Relaxed surfaces of B2Se3 (Cc)

Miller indices refer to the conventional cell with roughly a = 5.8 Å, b = 10.1 Å, c = 5.7 Å, beta = 108.5°. A slab's termination, or an adsorbate's site, needn't be the most stable one. Unless it was free, the lattice is the bulk crystal's, which may come from another functional.

A (101) slab (36 B and 54 Se atoms), relaxed in r2SCAN with the first 30 atoms held:
90
Lattice="9.5085 0 0 0 10.4536 0 0 0 27.7932" pbc="T T F"
Se 4.64 2.592 12.134
Se 9.394 2.635 12.134
B 8.275 7.779 12.121
B 3.521 7.901 12.121
B 3.385 0.893 12.224
B 8.139 4.334 12.224
Se 9.391 6.03 12.156
Se 4.663 6.245 12.158
Se 9.417 9.436 12.158
Se 4.637 9.65 12.156
B 5.885 2.553 13.845
B 1.131 2.674 13.845
Se 7.001 0.803 13.88
Se 2.273 1.018 13.882
Se 7.027 4.209 13.882
Se 2.247 4.423 13.88
B 0.995 6.12 13.948
Se 2.25 7.818 13.858
Se 7.005 7.862 13.858
B 5.75 9.561 13.948
Se 4.615 2.635 15.582
Se 9.369 2.592 15.582
Se 4.612 6.03 15.604
Se 9.392 6.245 15.606
B 3.496 7.779 15.569
B 8.25 7.901 15.569
Se 4.638 9.436 15.606
Se 9.366 9.65 15.604
B 8.114 0.893 15.672
B 3.36 4.334 15.672
Se 1.721 1.253 6.087
Se 6.475 3.974 6.087
Se 7.097 0.847 7.027
Se 2.343 4.38 7.027
Se 2.395 7.697 6.985
Se 7.149 7.983 6.985
B 1.321 2.572 7.251
B 6.076 2.655 7.251
B 1.372 6.119 7.517
B 6.126 9.562 7.517
Se 9.228 6.045 8.424
Se 4.474 9.635 8.424
B 3.557 7.796 8.643
B 8.311 7.884 8.643
Se 4.675 2.637 8.749
Se 9.429 2.59 8.749
Se 4.746 6.07 8.683
Se 9.5 9.611 8.683
B 8.244 0.86 8.807
B 3.49 4.367 8.807
Se 2.262 0.828 10.438
Se 7.072 0.973 10.45
B 1.156 2.604 10.435
B 5.91 2.622 10.435
Se 2.317 4.254 10.45
Se 7.016 4.398 10.438
Se 7.066 7.797 10.41
Se 2.312 7.884 10.41
B 5.792 6.121 10.495
B 1.038 9.559 10.495
B 1.118 2.527 17.233
B 5.872 2.699 17.233
Se 2.229 0.785 17.347
Se 6.984 4.442 17.347
Se 2.204 7.84 17.29
Se 6.958 7.84 17.29
Se 7.022 1.052 17.356
Se 2.268 4.175 17.356
B 5.708 6.121 17.419
B 0.954 9.559 17.419
Se 4.654 2.573 18.973
Se 9.408 2.654 18.973
B 3.363 7.762 19.011
B 8.117 7.919 19.011
B 3.327 0.897 19.13
B 8.081 4.33 19.13
Se 9.238 6.058 19.099
Se 4.594 6.186 19.087
Se 9.348 9.495 19.087
Se 4.483 9.623 19.099
B 6.084 2.332 20.358
B 1.33 2.894 20.358
B 1.159 6.028 20.449
B 5.913 9.653 20.449
Se 2.279 7.604 20.771
Se 7.033 8.076 20.771
Se 2.346 1.28 20.864
Se 7.101 3.947 20.864
Se 6.472 0.789 21.45
Se 1.718 4.438 21.45

A (13-3) slab (40 B and 60 Se atoms), relaxed in r2SCAN with the first 40 atoms held:
100
Lattice="10.2691 0 0 -3.3829 9.8036 0 0 0 29.3604" pbc="T T F"
Se 2.506 3.065 12.056
Se 5.986 3.122 12.075
Se -0.827 3.201 12.11
B 0.959 4.331 12.086
B 7.638 4.378 12.113
Se 2.594 8.072 12.089
Se 6.075 8.12 12.141
B -2.422 9.264 12.107
Se -0.748 8.174 12.199
B 0.874 9.366 12.172
Se 0.904 0.738 13.791
Se 4.386 0.786 13.843
B 6.157 1.93 13.809
Se 7.703 5.535 13.758
Se 0.914 5.592 13.777
Se 4.369 5.671 13.812
B 2.566 6.847 13.814
B 6.155 6.801 13.788
Se 7.832 0.841 13.901
B 9.454 2.032 13.874
Se 6.101 3.208 15.492
Se -0.687 3.256 15.545
B 1.085 4.4 15.511
Se 2.63 8.004 15.46
Se -0.703 8.14 15.514
Se 6.11 8.061 15.479
B -2.507 9.317 15.516
B 1.083 9.271 15.49
Se 2.759 3.31 15.603
B 4.381 4.502 15.576
Se 0.941 0.671 17.161
Se 4.421 0.728 17.18
Se 7.876 0.807 17.216
B -0.607 1.937 17.192
B 6.073 1.983 17.218
Se 1.028 5.678 17.194
Se 4.51 5.726 17.247
B 6.281 6.87 17.213
Se 7.956 5.78 17.305
B -0.691 6.971 17.278
Se 3.859 6.116 6.152
Se 4.145 1.084 6.472
Se 7.316 0.437 6.879
Se 0.875 0.625 6.931
Se 7.629 5.489 6.996
Se 0.742 5.545 7.081
B 2.482 1.66 7.339
B 2.535 6.598 7.285
B 5.837 1.607 7.355
B -1.047 6.481 7.56
Se -0.869 8.102 8.519
Se 5.948 8.093 8.639
Se 2.523 3.128 8.714
Se 5.911 3.141 8.692
B 7.738 4.293 8.652
Se 2.475 8.025 8.739
B -2.581 9.25 8.653
B 4.182 9.309 8.726
Se -0.903 3.119 8.779
B 0.711 4.287 8.766
Se 7.586 0.619 10.393
Se 0.791 0.659 10.379
Se 4.247 0.751 10.409
B 2.454 1.905 10.447
B 6.035 1.864 10.402
Se 0.869 5.598 10.424
Se 7.632 5.551 10.368
B 2.625 6.802 10.417
B 5.944 6.89 10.422
Se 4.316 5.717 10.452
B 4.549 4.386 18.847
Se -0.634 3.185 18.904
Se 2.768 3.245 18.928
Se 6.129 3.165 18.852
B 1.011 4.452 18.928
Se -0.558 8.203 18.944
Se 6.215 8.183 18.917
B 1.225 9.325 18.891
B 4.484 9.457 18.963
Se 2.896 8.223 19.052
Se 4.544 0.824 20.541
Se 7.98 0.894 20.636
Se 1.093 5.599 20.584
Se 4.573 5.6 20.568
Se 7.959 5.855 20.612
B -0.37 6.939 20.582
B 6.168 6.948 20.614
B -0.462 2.099 20.707
B 2.763 2.195 20.776
Se 1.169 0.986 21.004
B 1.216 9.14 21.924
B 4.802 4.233 22.015
B 7.933 4.478 22.01
B 4.491 9.178 21.958
Se -0.811 3.293 22.362
Se -0.266 7.956 22.369
Se 6.01 8.002 22.359
Se 3.261 3.15 22.506
Se 2.856 8.703 22.923
Se 6.376 3.944 23.081
